Relaxed structures from a DFT study of IrO(MeCp) adsorbed on Ir(211)

They can include metastable forms and reference structures, such as a clean host or a free molecule. Learned potentials proposed many of the starting structures, and made any amorphous part.

A slab (C6H7Ir73O), relaxed in rev-vdW-DF2 with the first 36 atoms held:
87
Lattice="10.5678 0 0 -2.1136 10.3543 0 0 0 27.5" pbc="T T F"
Ir 9.511 0.863 6
Ir 7.397 2.589 6
Ir 5.284 4.314 6
Ir 3.17 6.04 6
Ir 1.057 7.766 6
Ir -1.057 9.492 6
Ir 3.523 0 6.788
Ir 1.409 1.726 6.788
Ir -0.705 3.451 6.788
Ir 7.75 5.177 6.788
Ir 5.636 6.903 6.788
Ir 3.523 8.629 6.788
Ir 5.988 0.863 7.575
Ir 3.875 2.589 7.575
Ir 1.761 4.314 7.575
Ir -0.352 6.04 7.575
Ir 8.102 7.766 7.575
Ir 5.988 9.492 7.575
Ir 0 0 8.363
Ir 8.454 1.726 8.363
Ir 6.341 3.451 8.363
Ir 4.227 5.177 8.363
Ir 2.114 6.903 8.363
Ir 0 8.629 8.363
Ir 2.466 0.863 9.151
Ir 0.352 2.589 9.151
Ir 8.806 4.314 9.151
Ir 6.693 6.04 9.151
Ir 4.579 7.766 9.151
Ir 2.466 9.492 9.151
Ir 7.045 0 9.938
Ir 4.932 1.726 9.938
Ir 2.818 3.451 9.938
Ir 0.705 5.177 9.938
Ir -1.409 6.903 9.938
Ir 7.045 8.629 9.938
Ir 9.499 0.843 10.706
Ir 7.383 2.568 10.707
Ir 5.269 4.297 10.71
Ir 3.153 6.021 10.708
Ir 1.039 7.75 10.706
Ir -1.071 9.475 10.718
Ir 9.853 3.431 11.446
Ir 3.504 8.616 11.445
Ir 1.394 1.703 11.456
Ir 7.718 5.159 11.487
Ir 5.625 6.869 11.486
Ir 1.39 10.335 11.456
Ir 5.964 0.892 12.289
Ir 3.875 2.588 12.279
Ir 1.793 4.296 12.289
Ir -0.341 6.042 12.254
Ir 8.087 7.748 12.265
Ir 5.987 9.504 12.254
Ir 0.002 0.009 13.147
Ir 8.454 1.73 13.123
Ir 6.391 3.411 13.077
Ir 4.178 5.218 13.078
Ir 2.118 6.905 13.122
Ir 0.007 8.632 13.146
Ir 2.432 0.821 13.746
Ir 0.317 2.58 13.758
Ir 8.838 4.305 13.781
Ir 4.562 7.796 13.781
Ir 2.464 9.455 13.759
Ir 6.733 6.091 13.963
Ir 0.648 5.122 14.503
Ir -1.383 6.856 14.504
Ir 6.991 8.646 14.503
Ir 4.885 10.288 14.506
Ir 4.892 1.64 14.673
Ir 2.745 3.406 14.667
Ir 5.236 4.253 15.2
O 6.333 5.617 15.902
C 3.762 1.329 16.546
C 2.625 2.288 16.553
H 3.622 0.262 16.719
H 1.6 1.966 16.742
C 4.952 2.056 16.879
C 3.126 3.589 16.909
C 4.601 3.483 17.07
H 5.862 1.614 17.285
H 1.275 4.635 17.297
H 2.72 5.681 17.266
C 2.342 4.691 17.56
H 5.1 4.073 17.848
H 2.434 4.606 18.658

A slab (C6H7Ir73O), relaxed in rev-vdW-DF2 with the first 36 atoms held:
87
Lattice="10.5678 0 0 -2.1136 10.3543 0 0 0 27.5" pbc="T T F"
Ir 9.511 0.863 6
Ir 7.397 2.589 6
Ir 5.284 4.314 6
Ir 3.17 6.04 6
Ir 1.057 7.766 6
Ir -1.057 9.492 6
Ir 3.523 0 6.788
Ir 1.409 1.726 6.788
Ir -0.705 3.451 6.788
Ir 7.75 5.177 6.788
Ir 5.636 6.903 6.788
Ir 3.523 8.629 6.788
Ir 5.988 0.863 7.575
Ir 3.875 2.589 7.575
Ir 1.761 4.314 7.575
Ir -0.352 6.04 7.575
Ir 8.102 7.766 7.575
Ir 5.988 9.492 7.575
Ir 0 0 8.363
Ir 8.454 1.726 8.363
Ir 6.341 3.451 8.363
Ir 4.227 5.177 8.363
Ir 2.114 6.903 8.363
Ir 0 8.629 8.363
Ir 2.466 0.863 9.151
Ir 0.352 2.589 9.151
Ir 8.806 4.314 9.151
Ir 6.693 6.04 9.151
Ir 4.579 7.766 9.151
Ir 2.466 9.492 9.151
Ir 7.045 0 9.938
Ir 4.932 1.726 9.938
Ir 2.818 3.451 9.938
Ir 0.705 5.177 9.938
Ir -1.409 6.903 9.938
Ir 7.045 8.629 9.938
Ir 9.503 0.847 10.719
Ir 7.386 2.57 10.717
Ir 5.279 4.287 10.699
Ir 3.159 6.025 10.707
Ir 1.042 7.752 10.719
Ir -1.073 9.474 10.715
Ir 1.393 1.705 11.458
Ir 9.847 3.428 11.457
Ir 7.739 5.148 11.459
Ir 5.611 6.877 11.469
Ir 3.501 8.618 11.485
Ir 1.393 10.334 11.479
Ir 1.756 4.312 12.239
Ir 5.992 0.868 12.274
Ir 3.861 2.599 12.27
Ir -0.333 6.034 12.273
Ir 8.102 7.771 12.255
Ir 5.982 9.51 12.281
Ir 8.444 1.723 13.147
Ir 6.353 3.442 13.125
Ir 4.274 5.165 13.104
Ir 2.091 6.948 13.071
Ir -0.011 8.631 13.116
Ir 0.004 0.01 13.163
Ir 2.443 0.877 13.779
Ir 0.325 2.546 13.771
Ir 8.819 4.304 13.779
Ir 6.718 6.011 13.791
Ir 4.599 7.706 13.813
Ir 2.426 9.504 13.884
Ir 4.844 1.723 14.499
Ir 9.117 6.826 14.499
Ir 7.04 8.536 14.501
Ir 2.828 3.463 14.598
Ir 0.636 5.133 14.601
Ir 4.863 10.245 14.568
Ir 3.127 6.03 15.275
C 2.455 9.082 16.01
O 1.88 4.513 16.09
C 3.882 9.404 16.372
H 1.695 9.771 16.407
C 2.245 7.672 16.461
H 6.525 7.925 16.606
H 1.244 7.337 16.738
H 6.243 0.047 16.798
C 4.455 8.254 17.002
C 3.46 7.214 17.098
C 5.843 8.154 17.484
H 3.523 6.428 17.858
H 6.21 9.104 17.899
H 5.992 7.333 18.198

A slab (C6H7Ir73O), relaxed in rev-vdW-DF2 with the first 36 atoms held:
87
Lattice="10.5678 0 0 -2.1136 10.3543 0 0 0 27.5" pbc="T T F"
Ir 9.511 0.863 6
Ir 7.397 2.589 6
Ir 5.284 4.314 6
Ir 3.17 6.04 6
Ir 1.057 7.766 6
Ir -1.057 9.492 6
Ir 3.523 0 6.788
Ir 1.409 1.726 6.788
Ir -0.705 3.451 6.788
Ir 7.75 5.177 6.788
Ir 5.636 6.903 6.788
Ir 3.523 8.629 6.788
Ir 5.988 0.863 7.575
Ir 3.875 2.589 7.575
Ir 1.761 4.314 7.575
Ir -0.352 6.04 7.575
Ir 8.102 7.766 7.575
Ir 5.988 9.492 7.575
Ir 0 0 8.363
Ir 8.454 1.726 8.363
Ir 6.341 3.451 8.363
Ir 4.227 5.177 8.363
Ir 2.114 6.903 8.363
Ir 0 8.629 8.363
Ir 2.466 0.863 9.151
Ir 0.352 2.589 9.151
Ir 8.806 4.314 9.151
Ir 6.693 6.04 9.151
Ir 4.579 7.766 9.151
Ir 2.466 9.492 9.151
Ir 7.045 0 9.938
Ir 4.932 1.726 9.938
Ir 2.818 3.451 9.938
Ir 0.705 5.177 9.938
Ir -1.409 6.903 9.938
Ir 7.045 8.629 9.938
Ir 9.496 0.842 10.708
Ir 7.383 2.571 10.71
Ir 5.266 4.295 10.708
Ir 3.153 6.025 10.706
Ir 1.043 7.749 10.718
Ir -1.068 9.471 10.706
Ir 1.399 1.705 11.445
Ir 5.618 6.889 11.445
Ir 9.832 3.434 11.487
Ir 7.739 5.143 11.487
Ir 3.503 8.609 11.456
Ir 1.394 10.332 11.456
Ir 5.988 0.862 12.281
Ir 3.907 2.57 12.288
Ir 1.773 4.316 12.253
Ir -0.367 6.022 12.265
Ir 8.102 7.777 12.253
Ir 5.964 9.519 12.288
Ir 0 0.003 13.122
Ir 8.505 1.685 13.079
Ir 6.291 3.493 13.079
Ir 4.23 5.178 13.122
Ir 2.121 6.907 13.146
Ir 0.002 8.636 13.146
Ir 2.431 9.449 13.745
Ir 2.43 0.854 13.758
Ir 0.385 2.578 13.781
Ir 6.676 6.07 13.781
Ir 4.578 7.729 13.758
Ir 8.847 4.363 13.958
Ir 2.761 3.393 14.505
Ir 0.732 5.128 14.503
Ir 9.106 6.92 14.503
Ir 7 8.561 14.505
Ir 4.854 1.677 14.67
Ir 4.899 10.268 14.67
Ir 7.343 2.522 15.204
O 8.455 3.886 15.889
C 4.752 0.527 16.541
C 3.789 9.939 16.541
H 3.729 0.194 16.722
H 3.666 8.871 16.722
C 7.082 0.333 16.872
C 5.252 1.831 16.872
C 6.721 1.76 17.101
H 4.648 2.64 17.284
H 5.881 10.256 17.285
H 8.427 2.447 18.246
H 7.054 3.568 18.247
C 7.33 2.505 18.267
H 6.976 2.07 19.217

A slab (C6H7Ir73O), relaxed in rev-vdW-DF2 with the first 36 atoms held:
87
Lattice="10.5678 0 0 -2.1136 10.3543 0 0 0 27.5" pbc="T T F"
Ir 9.511 0.863 6
Ir 7.397 2.589 6
Ir 5.284 4.314 6
Ir 3.17 6.04 6
Ir 1.057 7.766 6
Ir -1.057 9.492 6
Ir 3.523 0 6.788
Ir 1.409 1.726 6.788
Ir -0.705 3.451 6.788
Ir 7.75 5.177 6.788
Ir 5.636 6.903 6.788
Ir 3.523 8.629 6.788
Ir 5.988 0.863 7.575
Ir 3.875 2.589 7.575
Ir 1.761 4.314 7.575
Ir -0.352 6.04 7.575
Ir 8.102 7.766 7.575
Ir 5.988 9.492 7.575
Ir 0 0 8.363
Ir 8.454 1.726 8.363
Ir 6.341 3.451 8.363
Ir 4.227 5.177 8.363
Ir 2.114 6.903 8.363
Ir 0 8.629 8.363
Ir 2.466 0.863 9.151
Ir 0.352 2.589 9.151
Ir 8.806 4.314 9.151
Ir 6.693 6.04 9.151
Ir 4.579 7.766 9.151
Ir 2.466 9.492 9.151
Ir 7.045 0 9.938
Ir 4.932 1.726 9.938
Ir 2.818 3.451 9.938
Ir 0.705 5.177 9.938
Ir -1.409 6.903 9.938
Ir 7.045 8.629 9.938
Ir 9.486 0.848 10.715
Ir 7.38 2.573 10.715
Ir 5.272 4.301 10.723
Ir 3.154 6.02 10.722
Ir 1.05 7.746 10.704
Ir -1.072 9.468 10.711
Ir 1.389 1.702 11.452
Ir 9.851 3.422 11.47
Ir 7.735 5.158 11.461
Ir 5.617 6.883 11.453
Ir 3.508 8.609 11.456
Ir 1.394 10.33 11.45
Ir 5.969 0.901 12.301
Ir 3.87 2.594 12.288
Ir 1.77 4.29 12.287
Ir -0.342 6.04 12.253
Ir 8.094 7.781 12.269
Ir 5.988 9.492 12.278
Ir 10.557 0.006 13.079
Ir 8.424 1.738 13.131
Ir 6.336 3.464 13.13
Ir 4.248 5.191 13.133
Ir 2.123 6.889 13.133
Ir 0.017 8.604 13.113
Ir 2.449 0.836 13.747
Ir 8.788 4.296 13.777
Ir 6.693 6.064 13.792
Ir 4.597 7.754 13.789
Ir 2.465 9.438 13.755
Ir 0.317 2.584 13.873
Ir 0.613 5.151 14.497
Ir 9.131 6.815 14.502
Ir 4.848 10.286 14.511
Ir 4.807 1.598 14.608
Ir 2.784 3.47 14.562
Ir 7.024 8.622 14.593
Ir 0.738 0.61 15.572
O 7.911 9.684 16.006
C 3.808 1.101 16.591
C 4.617 2.301 16.634
C 2.355 2.997 16.619
C 3.711 3.467 16.574
H 1.641 9.294 16.619
C 2.33 1.496 16.677
H 4.033 4.478 16.829
H 1.527 3.583 17.02
H 5.605 2.357 17.097
H 3.196 9.992 17.136
C 2.106 10.131 17.166
H 1.899 1.115 17.639
H 1.772 10.067 18.218

A slab (C6H7Ir73O), relaxed in rev-vdW-DF2 with the first 36 atoms held:
87
Lattice="10.5678 0 0 -2.1136 10.3543 0 0 0 27.5" pbc="T T F"
Ir 9.511 0.863 6
Ir 7.397 2.589 6
Ir 5.284 4.314 6
Ir 3.17 6.04 6
Ir 1.057 7.766 6
Ir -1.057 9.492 6
Ir 3.523 0 6.788
Ir 1.409 1.726 6.788
Ir -0.705 3.451 6.788
Ir 7.75 5.177 6.788
Ir 5.636 6.903 6.788
Ir 3.523 8.629 6.788
Ir 5.988 0.863 7.575
Ir 3.875 2.589 7.575
Ir 1.761 4.314 7.575
Ir -0.352 6.04 7.575
Ir 8.102 7.766 7.575
Ir 5.988 9.492 7.575
Ir 0 0 8.363
Ir 8.454 1.726 8.363
Ir 6.341 3.451 8.363
Ir 4.227 5.177 8.363
Ir 2.114 6.903 8.363
Ir 0 8.629 8.363
Ir 2.466 0.863 9.151
Ir 0.352 2.589 9.151
Ir 8.806 4.314 9.151
Ir 6.693 6.04 9.151
Ir 4.579 7.766 9.151
Ir 2.466 9.492 9.151
Ir 7.045 0 9.938
Ir 4.932 1.726 9.938
Ir 2.818 3.451 9.938
Ir 0.705 5.177 9.938
Ir -1.409 6.903 9.938
Ir 7.045 8.629 9.938
Ir 9.493 0.852 10.714
Ir 7.389 2.577 10.716
Ir 5.273 4.295 10.717
Ir 3.154 6.013 10.716
Ir 1.034 7.751 10.705
Ir -1.072 9.481 10.706
Ir 1.392 1.706 11.47
Ir 9.852 3.429 11.452
Ir 7.732 5.148 11.467
Ir 5.624 6.875 11.458
Ir 3.495 8.606 11.463
Ir 1.383 10.339 11.471
Ir 8.115 7.764 12.243
Ir 5.975 0.88 12.281
Ir 3.885 2.579 12.275
Ir 1.778 4.316 12.311
Ir -0.339 6.022 12.264
Ir 5.982 9.511 12.253
Ir 10.558 0.002 13.115
Ir 8.454 1.742 13.149
Ir 6.338 3.453 13.143
Ir 4.243 5.173 13.122
Ir 2.159 6.903 13.085
Ir -0.032 8.654 13.111
Ir 2.427 0.836 13.821
Ir 0.318 2.601 13.773
Ir 8.81 4.326 13.794
Ir 6.701 6.035 13.785
Ir 4.608 7.742 13.783
Ir 2.486 9.431 13.804
Ir 2.766 3.393 14.54
Ir 9.108 6.913 14.523
Ir 6.999 8.57 14.495
Ir 4.922 10.263 14.493
Ir 4.891 1.634 14.6
Ir 0.671 5.107 14.618
Ir 1.012 7.805 15.321
C 2.395 0.574 15.949
C 3.332 1.704 16.243
O 1.122 6.112 16.222
H 1.351 0.704 16.257
C 0.966 9.67 16.454
H 2.961 2.674 16.656
C 4.578 1.129 16.756
H 4.052 8.91 16.886
C 2.267 10.08 16.943
H 0.373 9.069 17.184
H 5.34 1.684 17.308
C 3.251 9.187 17.603
H 2.786 8.247 17.935
H 3.741 9.688 18.451
